Relaxed structures from a DFT study of one Mn atom on free-standing monolayer 1H-WSe2 with O in place of one Se of the upper face

They can include metastable forms and reference structures, such as a clean host or a free molecule. Learned potentials proposed many of the starting structures, and made any amorphous part.

A slab (MnOSe53W27, net moment 1 μB), relaxed in r2SCAN+rVV10:
82
Lattice="14.8463 8.5715 0 -14.8463 8.5715 0 0 0 17" pbc="T T F"
Se 14.831 8.572 6.107
Se -1.679 2.848 6.284
Se 1.647 2.848 6.284
Se 4.942 2.861 6.322
Se -6.618 5.718 6.336
Se -3.319 5.709 6.329
Se -0.016 5.714 6.312
Se 3.288 5.71 6.329
Se 6.586 5.718 6.336
Se 9.885 5.718 6.319
Se -11.564 8.582 6.285
Se -8.266 8.578 6.332
Se -4.965 8.571 6.338
Se -1.668 8.566 6.332
Se 1.637 8.566 6.332
Se 4.934 8.572 6.338
Se 8.235 8.578 6.332
Se 11.533 8.581 6.285
Se -6.607 11.432 6.336
Se -3.305 11.429 6.329
Se -0.016 11.408 6.305
Se 3.274 11.429 6.329
Se 6.576 11.432 6.336
Se 9.873 11.433 6.322
Se -1.655 14.279 6.286
Se 1.623 14.279 6.286
Se 4.93 14.29 6.32
W 1.553 0.901 7.888
W 13.262 9.473 7.888
W -0.016 15.345 7.877
W -3.309 3.788 7.979
W -0.016 3.784 7.951
W 3.278 3.788 7.98
W 6.585 3.811 7.998
W -8.275 6.673 7.995
W -4.963 6.664 8.002
W -1.662 6.653 7.99
W 1.631 6.653 7.99
W 4.932 6.664 8.002
W 8.245 6.673 7.995
W 11.555 6.687 7.966
W -9.939 9.53 7.978
W -6.616 9.527 8.002
W -3.313 9.526 7.999
W -0.016 9.521 7.993
W 3.282 9.526 7.999
W 6.584 9.527 8.002
W 9.908 9.53 7.978
W -4.952 12.393 7.994
W -1.628 12.389 7.962
W 1.596 12.389 7.962
W 4.92 12.393 7.994
W 8.23 12.382 7.998
W 3.26 15.258 7.966
O -0.016 0.016 8.985
Se -1.623 2.771 9.61
Se 1.592 2.771 9.61
Se -0.016 5.675 9.643
Se 9.911 5.734 9.649
Se -11.664 8.583 9.629
Se 11.633 8.583 9.629
Se -3.284 11.455 9.648
Se 3.252 11.455 9.648
Se 4.904 14.305 9.649
Se 4.921 2.85 9.655
Se -6.622 5.718 9.663
Se -3.305 5.689 9.656
Se 3.274 5.689 9.656
Se 6.591 5.718 9.663
Se -8.29 8.58 9.657
Se -4.963 8.573 9.668
Se -1.663 8.561 9.659
Se 1.632 8.561 9.659
Se 4.932 8.573 9.668
Se 8.259 8.58 9.656
Se -6.604 11.437 9.662
Se -0.016 11.435 9.662
Se 6.572 11.437 9.662
Se 9.895 11.422 9.655
Se -1.618 14.387 9.653
Se 1.586 14.386 9.652
Mn -0.014 16.364 10.893

A slab (MnOSe53W27, net moment 1 μB), relaxed in r2SCAN+rVV10:
82
Lattice="14.8463 8.5715 0 -14.8463 8.5715 0 0 0 17" pbc="T T F"
Se -0.001 17.13 5.834
Se -11.561 8.591 6.048
Se 11.558 8.59 6.047
Se -1.642 14.27 6.031
Se 1.64 14.271 6.031
Se -4.941 2.869 6.097
Se -1.642 2.856 6.105
Se 1.638 2.857 6.105
Se 4.939 2.869 6.097
Se -9.895 5.713 6.063
Se -6.6 5.721 6.098
Se -3.305 5.714 6.095
Se -0.001 5.707 6.126
Se 3.304 5.715 6.093
Se 6.598 5.72 6.096
Se 9.893 5.712 6.062
Se -8.261 8.58 6.089
Se -4.955 8.571 6.103
Se -1.656 8.56 6.105
Se 1.654 8.561 6.103
Se 4.953 8.572 6.101
Se 8.258 8.58 6.088
Se -6.604 11.429 6.088
Se -3.3 11.425 6.079
Se -0.001 11.411 6.073
Se 3.298 11.426 6.078
Se 6.601 11.43 6.088
W -0.001 15.336 7.631
W -8.267 6.673 7.748
W 8.265 6.673 7.746
W -13.32 9.423 7.652
W 13.316 9.421 7.651
W -9.926 9.527 7.747
W 9.924 9.526 7.747
W -4.944 12.388 7.742
W -1.639 12.389 7.728
W 1.637 12.389 7.728
W 4.942 12.389 7.742
W -3.282 15.245 7.7
W 3.28 15.245 7.7
W -6.603 3.811 7.758
W -3.304 3.825 7.765
W -0.002 3.804 7.791
W 3.302 3.827 7.763
W 6.6 3.811 7.757
W -4.948 6.664 7.769
W -1.682 6.659 7.773
W 1.682 6.66 7.77
W 4.947 6.664 7.767
W -6.612 9.529 7.758
W -3.302 9.535 7.76
W -0.001 9.524 7.76
W 3.3 9.535 7.758
W 6.609 9.529 7.757
O -0.002 17.093 8.693
Se -1.666 2.733 9.407
Se 1.661 2.739 9.407
Se -6.62 5.72 9.42
Se 6.617 5.72 9.419
Se 0.002 5.754 9.444
Se -11.64 8.56 9.368
Se -8.277 8.575 9.415
Se -4.958 8.582 9.424
Se -1.658 8.584 9.427
Se 1.657 8.584 9.425
Se 4.956 8.582 9.423
Se 8.275 8.574 9.414
Se 11.636 8.558 9.367
Se -9.9 11.423 9.418
Se -6.591 11.438 9.418
Se -0.001 11.449 9.405
Se 6.588 11.437 9.417
Se 9.896 11.421 9.419
Se -3.287 11.456 9.41
Se 3.285 11.456 9.409
Se -4.914 14.301 9.394
Se 4.911 14.301 9.395
Se -1.596 14.352 9.351
Se 1.593 14.352 9.352
Se -3.316 5.709 9.453
Se 3.315 5.71 9.451
Mn -0.006 3.77 11.166

A slab (MnOSe53W27, net moment 3 μB), relaxed in r2SCAN+rVV10:
82
Lattice="14.8463 8.5715 0 -14.8463 8.5715 0 0 0 17" pbc="T T F"
Se -0.001 0.017 6.085
Se -4.961 2.879 6.293
Se -1.656 2.871 6.262
Se 1.654 2.87 6.262
Se 4.959 2.879 6.294
Se -9.899 5.73 6.292
Se -6.603 5.734 6.312
Se -3.305 5.727 6.305
Se -0.001 5.725 6.3
Se 3.303 5.727 6.305
Se 6.601 5.734 6.312
Se 9.898 5.731 6.292
Se -11.548 8.604 6.26
Se -8.253 8.595 6.309
Se -4.95 8.588 6.316
Se -1.651 8.581 6.315
Se 1.649 8.581 6.315
Se 4.948 8.588 6.316
Se 8.251 8.594 6.309
Se 11.546 8.604 6.26
Se -6.595 11.445 6.312
Se -3.295 11.443 6.308
Se -0.001 11.435 6.298
Se 3.293 11.443 6.308
Se 6.593 11.444 6.311
Se -1.639 14.295 6.259
Se 1.637 14.295 6.259
W -1.565 0.921 7.858
W 1.563 0.921 7.858
W -3.298 3.801 7.942
W 3.295 3.801 7.942
W -11.573 6.696 7.931
W 11.571 6.696 7.932
W -0.001 15.347 7.862
W -6.602 3.825 7.973
W -0.001 3.793 7.952
W 6.6 3.825 7.974
W -8.263 6.687 7.969
W -4.95 6.679 7.978
W -1.651 6.667 7.972
W 1.649 6.667 7.972
W 4.948 6.679 7.978
W 8.261 6.687 7.97
W -6.603 9.541 7.979
W -3.297 9.542 7.979
W -0.001 9.54 7.976
W 3.295 9.542 7.979
W 6.601 9.541 7.979
W -9.924 9.552 7.954
W 9.922 9.552 7.954
W -4.94 12.406 7.97
W -1.634 12.414 7.956
W 1.633 12.414 7.956
W 4.938 12.406 7.97
O -0.001 0.001 8.956
Se -1.593 2.772 9.63
Se 1.591 2.771 9.63
Se -4.935 2.87 9.633
Se 4.933 2.869 9.633
Se -6.61 5.733 9.637
Se -3.294 5.697 9.631
Se -0.001 5.698 9.629
Se 3.292 5.697 9.632
Se 6.608 5.733 9.638
Se -9.933 5.75 9.622
Se 9.932 5.75 9.622
Se -11.653 8.592 9.596
Se -8.28 8.595 9.632
Se -4.95 8.586 9.645
Se -1.649 8.577 9.64
Se 1.647 8.577 9.64
Se 4.948 8.586 9.646
Se 8.279 8.595 9.632
Se 11.652 8.592 9.597
Se -6.592 11.451 9.64
Se -3.282 11.465 9.633
Se -0.001 11.46 9.633
Se 3.28 11.465 9.633
Se 6.59 11.451 9.64
Se -1.595 14.381 9.591
Se 1.593 14.381 9.59
Mn -0.015 0.633 10.915

A slab (MnOSe53W27, net moment 1 μB), relaxed in r2SCAN+rVV10:
82
Lattice="14.8463 8.5715 0 -14.8463 8.5715 0 0 0 17" pbc="T T F"
Mn 13.054 9.605 5.866
Se -14.782 8.534 7.447
Se -1.673 2.906 7.708
Se 1.69 2.857 7.715
Se -11.536 8.587 7.74
Se 11.493 8.566 7.709
Se -1.63 14.251 7.715
Se 1.642 14.268 7.739
Se -4.979 2.874 7.752
Se -9.893 5.711 7.772
Se -6.606 5.723 7.799
Se -3.31 5.729 7.782
Se 0.009 5.721 7.776
Se 3.306 5.715 7.796
Se 6.597 5.714 7.801
Se -8.247 8.576 7.795
Se -4.951 8.575 7.808
Se -1.65 8.572 7.8
Se 1.654 8.57 7.802
Se 4.943 8.571 7.808
Se 8.229 8.573 7.782
Se -9.881 11.434 7.785
Se -6.595 11.424 7.802
Se -3.297 11.421 7.796
Se 0.004 11.411 7.785
Se 3.295 11.425 7.795
Se 6.586 11.43 7.799
Se -4.952 14.273 7.775
W -1.554 0.896 9.269
W 1.56 0.918 9.325
W -0.014 15.332 9.323
W -3.323 3.795 9.419
W 0.036 3.769 9.399
W 3.293 3.785 9.438
W -11.567 6.677 9.401
W -1.651 6.652 9.449
W 8.26 6.674 9.449
W -9.916 9.527 9.441
W 9.897 9.551 9.42
W -1.632 12.398 9.438
W 1.637 12.395 9.441
W -3.248 15.226 9.398
W -6.597 3.808 9.454
W -8.266 6.672 9.457
W -4.95 6.665 9.464
W 1.648 6.658 9.458
W 4.95 6.662 9.469
W -6.604 9.524 9.471
W -3.295 9.524 9.469
W 0.002 9.52 9.464
W 3.295 9.528 9.471
W 6.599 9.525 9.464
W -8.243 12.38 9.464
W -4.942 12.386 9.457
W 4.934 12.393 9.457
O -0.012 0.006 10.307
Se -1.615 2.749 11.013
Se 11.657 8.594 11.013
Se -4.934 2.848 11.108
Se 1.612 2.762 11.063
Se 4.935 2.848 11.116
Se -9.94 5.738 11.107
Se -6.611 5.714 11.122
Se -3.291 5.68 11.11
Se 0 5.657 11.093
Se 3.29 5.685 11.12
Se 6.614 5.718 11.126
Se 9.946 5.742 11.093
Se -11.655 8.585 11.051
Se -8.279 8.575 11.123
Se -4.949 8.569 11.134
Se -1.646 8.555 11.126
Se 1.647 8.56 11.131
Se 4.95 8.572 11.134
Se 8.281 8.58 11.111
Se -6.59 11.435 11.131
Se 0 11.445 11.115
Se 6.592 11.438 11.122
Se -3.279 11.451 11.119
Se 3.28 11.453 11.123
Se -1.586 14.365 11.062
Se 1.583 14.371 11.051

A slab (MnOSe53W27, net moment 3 μB), relaxed in r2SCAN+rVV10:
82
Lattice="14.8463 8.5715 0 -14.8463 8.5715 0 0 0 17" pbc="T T F"
Mn -0.002 2.163 5.744
Se -0.001 0.017 7.567
Se -1.678 2.847 7.845
Se 1.675 2.847 7.845
Se -6.605 5.715 7.922
Se -3.312 5.717 7.908
Se -0.001 5.726 7.879
Se 3.31 5.717 7.909
Se 6.602 5.715 7.922
Se -11.541 8.569 7.851
Se -8.252 8.571 7.916
Se -4.953 8.572 7.93
Se -1.655 8.57 7.923
Se 1.653 8.57 7.923
Se 4.95 8.572 7.93
Se 8.25 8.571 7.916
Se 11.539 8.569 7.851
Se -9.882 11.434 7.902
Se -6.594 11.424 7.924
Se -3.294 11.427 7.922
Se -0.001 11.415 7.916
Se 3.292 11.427 7.922
Se 6.592 11.424 7.924
Se 9.88 11.433 7.902
Se -4.948 14.277 7.902
Se -1.621 14.273 7.877
Se 1.619 14.273 7.877
Se 4.946 14.277 7.902
W 1.545 0.891 9.428
W 13.299 9.463 9.428
W -0.001 3.783 9.505
W -3.27 15.242 9.533
W 3.268 15.242 9.533
W -0.001 15.341 9.505
W -3.302 3.796 9.564
W 3.3 3.796 9.564
W -1.651 6.648 9.571
W 1.649 6.648 9.571
W -8.263 6.666 9.579
W -4.952 6.661 9.589
W 4.95 6.661 9.589
W 8.261 6.666 9.579
W -9.926 9.528 9.558
W -6.608 9.522 9.591
W -3.3 9.524 9.593
W -0.001 9.517 9.588
W 3.297 9.524 9.593
W 6.606 9.522 9.591
W 9.924 9.528 9.558
W -8.246 12.379 9.585
W -4.941 12.384 9.584
W -1.636 12.39 9.575
W 1.634 12.39 9.575
W 4.939 12.384 9.584
W 8.244 12.379 9.585
O 14.845 8.57 10.473
Se -4.933 2.846 11.237
Se -1.603 2.76 11.164
Se 1.601 2.759 11.164
Se 4.93 2.846 11.237
Se -6.611 5.714 11.25
Se -3.291 5.686 11.241
Se -0.001 5.657 11.214
Se 3.289 5.686 11.241
Se -11.66 8.582 11.172
Se -8.287 8.574 11.24
Se -1.649 8.551 11.248
Se 1.647 8.551 11.248
Se 8.285 8.574 11.241
Se 11.657 8.582 11.173
Se -0.001 11.435 11.248
Se -4.91 14.306 11.229
Se 4.908 14.306 11.229
Se -1.6 14.354 11.206
Se 1.598 14.354 11.205
Se 6.609 5.714 11.25
Se -4.954 8.568 11.256
Se 4.952 8.568 11.256
Se -6.596 11.431 11.253
Se -3.285 11.444 11.251
Se 3.283 11.444 11.251
Se 6.593 11.432 11.253

A slab (MnOSe53W27, net moment 1 μB), relaxed in r2SCAN+rVV10:
82
Lattice="14.8463 8.5715 0 -14.8463 8.5715 0 0 0 17" pbc="T T F"
Se 0.042 0.039 6.327
Se 1.664 2.917 6.33
Se -11.501 8.575 6.33
Se -1.654 2.826 6.398
Se -4.949 2.873 6.4
Se 4.964 2.88 6.359
Se -9.914 5.727 6.398
Se -6.599 5.722 6.4
Se -3.296 5.703 6.407
Se -0.009 5.715 6.398
Se 3.301 5.747 6.376
Se 6.593 5.738 6.373
Se 9.884 5.721 6.364
Se -8.231 8.578 6.376
Se -4.94 8.567 6.394
Se -1.648 8.574 6.401
Se 1.644 8.589 6.4
Se 4.938 8.603 6.394
Se 8.238 8.594 6.383
Se 11.538 8.591 6.366
Se -6.593 11.433 6.373
Se -3.297 11.429 6.383
Se 0.002 11.441 6.4
Se 3.279 11.458 6.407
Se 6.589 11.451 6.401
Se -1.65 14.289 6.366
Se 1.608 14.318 6.397
W 1.722 1.009 7.951
W 0.008 3.791 8.048
W 3.313 3.828 8.02
W 6.606 3.828 8.034
W -11.572 6.704 8.048
W 4.948 6.689 8.048
W 8.244 6.681 8.039
W 11.535 6.674 8.025
W 13.217 9.45 8.029
W -9.887 9.547 8.02
W -6.593 9.533 8.048
W -4.95 12.391 8.039
W -0.066 15.314 8.029
W -6.603 3.82 8.067
W -3.289 3.792 8.07
W -8.254 6.683 8.056
W -4.946 6.666 8.068
W -1.652 6.667 8.068
W 1.649 6.675 8.056
W -3.299 9.531 8.059
W -0.005 9.536 8.067
W 3.288 9.548 8.068
W 6.593 9.542 8.059
W 9.892 9.532 8.05
W -1.658 12.393 8.05
W 1.628 12.42 8.07
W 4.936 12.4 8.068
O 14.496 8.383 9.237
Se -1.61 2.777 9.72
Se -4.949 2.856 9.729
Se 1.656 2.851 9.707
Se 4.959 2.877 9.695
Se -9.919 5.743 9.718
Se -6.608 5.728 9.729
Se -3.294 5.702 9.735
Se 0.002 5.703 9.718
Se 3.304 5.718 9.708
Se 6.6 5.728 9.706
Se 9.894 5.726 9.7
Se -11.562 8.601 9.707
Se -8.255 8.595 9.709
Se -4.95 8.58 9.724
Se -1.654 8.578 9.731
Se 1.644 8.578 9.729
Se 4.943 8.588 9.724
Se 8.246 8.578 9.716
Se 11.548 8.56 9.707
Se -6.598 11.445 9.706
Se -3.307 11.445 9.716
Se 6.59 11.443 9.731
Se -0.014 11.451 9.729
Se 3.279 11.46 9.735
Se -1.671 14.313 9.707
Se 1.587 14.381 9.72
Mn 0.771 0.459 10.673

A slab (MnOSe53W27, net moment 1 μB), relaxed in r2SCAN+rVV10:
82
Lattice="14.8463 8.5715 0 -14.8463 8.5715 0 0 0 17" pbc="T T F"
Se -1.664 2.915 6.694
Se 1.661 2.915 6.694
Se -6.61 5.724 6.749
Se -3.314 5.736 6.741
Se 3.312 5.736 6.741
Se 6.608 5.724 6.749
Se -11.531 8.543 6.731
Se 11.528 8.543 6.731
Se -4.952 2.864 6.753
Se 4.949 2.864 6.753
Se -0.001 5.731 6.754
Se -8.251 8.578 6.753
Se -4.958 8.585 6.752
Se -1.653 8.587 6.751
Se 1.65 8.587 6.751
Se 4.955 8.585 6.752
Se 8.249 8.578 6.753
Se -6.596 11.439 6.756
Se -3.3 11.441 6.766
Se -0.001 11.44 6.774
Se 3.297 11.441 6.766
Se 6.594 11.439 6.756
Se -4.929 14.294 6.777
Se -1.601 14.308 6.847
Se 1.599 14.308 6.847
Se 4.927 14.294 6.777
Se -0.001 17.127 6.886
W -1.718 1.063 8.354
W 1.715 1.063 8.354
W -6.602 3.822 8.416
W -3.294 3.836 8.406
W -0.001 3.807 8.401
W 3.292 3.836 8.406
W 6.599 3.822 8.416
W -8.25 6.676 8.424
W -4.96 6.678 8.415
W -1.662 6.68 8.411
W 1.66 6.68 8.411
W 4.957 6.678 8.415
W 8.248 6.676 8.424
W -9.907 9.521 8.414
W -6.607 9.533 8.421
W -3.306 9.526 8.422
W -0.001 9.525 8.425
W 3.304 9.526 8.422
W 6.605 9.533 8.421
W 9.905 9.521 8.414
W -4.953 12.384 8.434
W 4.951 12.384 8.433
W -11.554 6.675 8.461
W 11.552 6.675 8.461
W -1.659 12.359 8.455
W 1.657 12.359 8.455
W -0.001 15.24 8.622
Se -4.948 2.867 10.069
Se -1.658 2.905 10.12
Se 1.656 2.905 10.12
Se 4.946 2.867 10.069
Se -9.885 5.719 10.103
Se -6.601 5.723 10.086
Se -3.309 5.733 10.078
Se -0.001 5.725 10.062
Se 3.307 5.733 10.078
Se 6.598 5.723 10.086
Se 9.882 5.719 10.103
Se -11.587 8.601 10.081
Se -8.259 8.582 10.088
Se -4.96 8.576 10.085
Se -1.655 8.571 10.086
Se 1.653 8.571 10.086
Se 4.958 8.576 10.085
Se 8.257 8.582 10.088
Se 11.584 8.601 10.081
Se -6.61 11.434 10.091
Se -3.321 11.41 10.104
Se -0.001 11.408 10.112
Se 3.319 11.41 10.104
Se 6.608 11.434 10.091
Mn -0.002 0.899 10.237
Se -1.712 14.216 10.152
Se 1.71 14.216 10.152
O -0.001 16.343 10.306

A slab (MnOSe53W27, net moment 1 μB), relaxed in r2SCAN+rVV10:
82
Lattice="14.8463 8.5715 0 -14.8463 8.5715 0 0 0 17" pbc="T T F"
Se -0.001 16.811 6.539
Se -1.939 3.03 6.751
Se 1.937 3.03 6.751
Mn -0.001 1.911 6.902
Se -0.001 5.881 6.93
Se -11.451 8.517 6.935
Se 11.448 8.517 6.935
Se -1.672 14.2 7.022
Se 1.669 14.2 7.022
Se -6.61 5.719 7.115
Se 6.607 5.719 7.115
Se -3.353 5.785 7.06
Se 3.351 5.785 7.06
Se -8.222 8.565 7.103
Se -4.962 8.59 7.125
Se -1.67 8.619 7.098
Se 1.667 8.619 7.098
Se 4.959 8.59 7.125
Se 8.219 8.565 7.103
Se -9.81 11.433 7.06
Se -6.584 11.424 7.122
Se -3.311 11.419 7.113
Se -0.001 11.413 7.095
Se 3.308 11.419 7.113
Se 6.581 11.424 7.122
Se 9.807 11.433 7.06
Se -4.979 14.254 7.083
Se 4.976 14.254 7.083
W -13.226 9.372 8.427
W 13.224 9.372 8.428
W -0.001 3.937 8.453
W -0.001 15.287 8.572
W -3.357 3.829 8.672
W 3.355 3.829 8.671
W -1.644 6.676 8.708
W 1.641 6.676 8.708
W -9.924 9.517 8.712
W 9.921 9.517 8.712
W -3.291 15.24 8.683
W 3.289 15.24 8.683
W -8.261 6.665 8.772
W -4.961 6.68 8.778
W 4.958 6.68 8.777
W 8.258 6.665 8.772
W -6.604 9.529 8.793
W -3.309 9.533 8.79
W -0.001 9.531 8.769
W 3.307 9.533 8.79
W 6.601 9.529 8.793
W -8.233 12.381 8.777
W -4.942 12.382 8.784
W -1.643 12.374 8.756
W 1.64 12.374 8.756
W 4.939 12.382 8.784
W 8.23 12.381 8.777
O -0.001 17.118 9.448
Se -1.566 2.755 10.084
Se 1.564 2.755 10.084
Se -0.001 5.662 10.338
Se -11.666 8.582 10.324
Se 11.663 8.582 10.324
Se -1.587 14.376 10.336
Se 1.584 14.376 10.336
Se -4.911 2.843 10.391
Se 4.908 2.843 10.391
Se -9.949 5.743 10.414
Se -6.609 5.717 10.446
Se -3.273 5.68 10.385
Se 3.27 5.68 10.385
Se 6.606 5.717 10.446
Se 9.946 5.744 10.414
Se -1.645 8.546 10.422
Se 1.643 8.545 10.422
Se -8.302 8.582 10.423
Se 8.299 8.582 10.423
Se -0.001 11.439 10.437
Se -4.955 8.571 10.461
Se 4.952 8.571 10.461
Se -6.597 11.437 10.459
Se -3.282 11.449 10.452
Se 3.279 11.448 10.452
Se 6.594 11.437 10.459

A slab (MnOSe53W27, net moment 1 μB), relaxed in r2SCAN+rVV10:
82
Lattice="14.8463 8.5715 0 -14.8463 8.5715 0 0 0 17" pbc="T T F"
Se -1.889 3.437 6.517
Se 0.079 16.774 6.651
Se 1.777 2.872 6.853
Se 0.008 5.953 6.919
Mn -0.353 1.891 6.958
Se -3.391 5.884 7.047
Se -11.471 8.5 6.959
Se 11.557 8.525 7.032
Se 9.824 11.424 7.018
Se 1.684 14.153 7.047
Se -6.621 5.729 7.107
Se 3.315 5.75 7.051
Se 6.602 5.709 7.112
Se -8.238 8.566 7.11
Se -4.982 8.618 7.136
Se 1.663 8.628 7.108
Se 4.953 8.571 7.114
Se 8.242 8.55 7.095
Se -1.682 8.655 7.107
Se -9.859 11.421 7.059
Se -6.601 11.428 7.133
Se -3.321 11.426 7.144
Se -0.008 11.411 7.126
Se 3.309 11.402 7.123
Se 6.579 11.412 7.105
Se -1.68 14.183 7.076
Se 4.969 14.246 7.089
Se -4.963 14.256 7.108
W -0.048 3.995 8.415
W -13.244 9.33 8.485
W -3.361 3.877 8.586
W 13.355 9.193 8.636
W 0.033 15.196 8.633
W 3.292 3.8 8.665
W -1.653 6.711 8.701
W 1.636 6.684 8.713
W -9.943 9.508 8.719
W 9.935 9.528 8.7
W 8.238 12.374 8.748
W -3.297 15.217 8.747
W 3.286 15.216 8.702
W 6.581 3.802 8.775
W -8.27 6.66 8.773
W -4.988 6.706 8.783
W 4.939 6.659 8.763
W 8.256 6.657 8.777
W -6.626 9.535 8.805
W -3.326 9.54 8.812
W -0.006 9.529 8.791
W 3.313 9.519 8.794
W 6.605 9.514 8.774
W 1.653 12.345 8.787
W -4.962 12.381 8.807
W -1.65 12.358 8.799
W 4.946 12.368 8.783
O 0.072 16.991 9.604
Se -1.602 2.762 10.026
Se 1.49 2.76 10.1
Se -4.884 2.87 10.346
Se -0.024 5.67 10.33
Se -11.681 8.575 10.33
Se 4.866 2.841 10.386
Se -6.618 5.699 10.437
Se -3.286 5.681 10.356
Se 3.253 5.657 10.376
Se 6.585 5.711 10.438
Se 9.912 5.729 10.45
Se -1.658 8.549 10.44
Se 1.649 8.539 10.435
Se 4.963 8.548 10.448
Se -8.319 8.574 10.431
Se 8.304 8.59 10.408
Se 11.608 8.57 10.401
Se 6.614 11.42 10.439
Se -1.591 14.333 10.398
Se 1.621 14.318 10.39
Se 4.908 14.296 10.423
Se -4.979 8.576 10.479
Se -6.634 11.438 10.469
Se -3.307 11.44 10.483
Se 0.003 11.417 10.471
Se 3.306 11.42 10.466

A slab (MnOSe53W27, net moment 1 μB), relaxed in r2SCAN+rVV10:
82
Lattice="14.8463 8.5715 0 -14.8463 8.5715 0 0 0 17" pbc="T T F"
Se -0.163 16.962 6.609
Se 3.308 6.008 6.832
Se -1.804 14.139 6.786
Se -1.598 2.796 6.913
Se 1.681 3.128 6.878
Se 6.546 5.71 6.942
Se 9.806 5.661 6.903
Se 0 5.806 6.939
Se -11.571 8.479 6.932
Se -8.152 8.454 6.854
Se 11.496 8.533 6.873
Se -1.679 8.569 6.931
Se 8.235 8.558 6.927
Se 1.62 8.677 6.935
Se 4.966 8.662 6.949
Se -6.677 11.381 6.94
Se -3.382 11.363 6.914
Se -0.05 11.416 6.91
Se 3.298 11.45 6.938
Se 6.627 11.426 6.946
Se 9.93 11.395 6.938
Se 1.603 14.217 6.897
Se 4.992 14.227 6.914
Se 4.83 2.822 7.023
Se -6.563 5.654 6.957
Se -3.278 5.664 6.954
Se -4.948 8.515 6.952
W -0.233 15.107 8.442
Mn -13.547 8.567 8.487
W 13.228 9.376 8.48
W -3.346 15.167 8.524
W 2.932 1.828 8.597
W -3.243 3.731 8.599
W 6.552 3.804 8.609
W -0.016 3.884 8.581
W 3.229 4.322 8.605
W -8.222 6.613 8.619
W -4.928 6.612 8.621
W -1.656 6.686 8.61
W 8.206 6.654 8.592
W 1.661 6.807 8.61
W 4.942 6.769 8.615
W -9.656 9.265 8.621
W -6.612 9.46 8.614
W -3.323 9.494 8.606
W 6.628 9.546 8.617
W 9.902 9.48 8.587
W -0.053 9.556 8.602
W 3.287 9.583 8.616
W -5.013 12.332 8.585
W -1.735 12.343 8.563
W 8.286 12.335 8.618
W 1.598 12.368 8.58
W 4.969 12.373 8.614
W 3.338 15.117 8.575
O -0.21 16.854 9.506
Se -1.551 2.691 10.204
Se 4.828 2.824 10.199
Se -11.598 8.491 10.248
Se 11.598 8.501 10.198
Se -1.742 14.238 10.234
Se -4.982 14.257 10.23
Se 1.519 14.311 10.177
Se 1.661 3.101 10.304
Se -3.263 5.644 10.27
Se -6.563 5.651 10.287
Se 6.567 5.714 10.269
Se -0.001 5.779 10.264
Se -4.939 8.526 10.279
Se 8.268 8.547 10.273
Se -1.675 8.577 10.284
Se 1.608 8.681 10.286
Se 4.966 8.662 10.286
Se -6.656 11.398 10.265
Se -3.358 11.403 10.258
Se 6.624 11.427 10.291
Se 9.953 11.368 10.268
Se -0.064 11.454 10.254
Se 3.268 11.476 10.273
Se 4.951 14.246 10.298
Se 3.303 5.997 10.391
Se -8.145 8.462 10.383

A slab (MnOSe53W27, net moment 5 μB), relaxed in r2SCAN+rVV10:
82
Lattice="14.8463 8.5715 0 -14.8463 8.5715 0 0 0 17" pbc="T T F"
Se -10.93 8.482 6.519
Se 14.482 8.679 6.649
Se 1.593 14.161 6.854
Se 5.144 14.154 6.919
Se 1.6 2.862 7.031
Se 4.977 2.915 7.018
Mn -13.037 7.925 6.954
Se -8.06 8.56 7.048
Se 11.411 8.6 7.046
Se -1.754 14.248 6.958
Se -4.966 2.866 7.125
Se -1.728 2.926 7.075
Se -6.516 5.693 7.107
Se -3.296 5.727 7.142
Se -0.023 5.733 7.107
Se 3.279 5.721 7.094
Se 6.589 5.731 7.105
Se 9.848 5.71 7.088
Se -4.897 8.57 7.135
Se -1.653 8.566 7.132
Se 1.639 8.563 7.111
Se 4.941 8.561 7.112
Se 8.215 8.569 7.122
Se -6.579 11.434 7.107
Se -3.314 11.415 7.11
Se -0.03 11.391 7.058
Se 3.317 11.39 7.05
Se 6.635 11.382 7.107
W -11.369 6.61 8.418
W -0.149 15.367 8.485
W 1.28 0.972 8.636
W -9.813 9.537 8.588
W 13.139 9.509 8.632
W -0.024 3.81 8.746
W 3.279 3.766 8.7
W 6.593 3.814 8.747
W -8.213 6.641 8.701
W 11.53 6.682 8.701
W -1.645 12.42 8.718
W 1.639 12.384 8.664
W 4.964 12.377 8.713
W -3.324 3.813 8.798
W -4.926 6.674 8.811
W -1.648 6.67 8.806
W 1.633 6.657 8.775
W 4.932 6.658 8.773
W 8.233 6.669 8.782
W -6.549 9.531 8.783
W -3.281 9.535 8.805
W -0.003 9.535 8.774
W 3.292 9.529 8.761
W 6.582 9.507 8.793
W 9.86 9.532 8.786
W -4.948 12.396 8.773
W 8.25 12.376 8.79
O 14.674 8.577 9.602
Se -11.659 8.571 10.03
Se 1.639 14.464 10.102
Se -9.929 5.75 10.329
Se -9.924 11.36 10.346
Se -1.585 14.392 10.329
Se -1.642 2.775 10.397
Se 1.613 2.797 10.401
Se 3.282 5.649 10.407
Se -6.619 5.726 10.439
Se 0 5.687 10.448
Se 6.578 5.698 10.438
Se 9.922 5.738 10.422
Se -8.287 8.57 10.357
Se 1.649 8.577 10.436
Se 4.916 8.564 10.447
Se 11.585 8.572 10.389
Se -6.606 11.446 10.437
Se 6.566 11.438 10.434
Se -3.266 11.481 10.43
Se 0.023 11.5 10.386
Se 3.268 11.489 10.375
Se -3.29 5.707 10.481
Se -4.934 8.587 10.478
Se -1.628 8.59 10.468
Se 8.232 8.563 10.464
Se 9.882 11.425 10.47
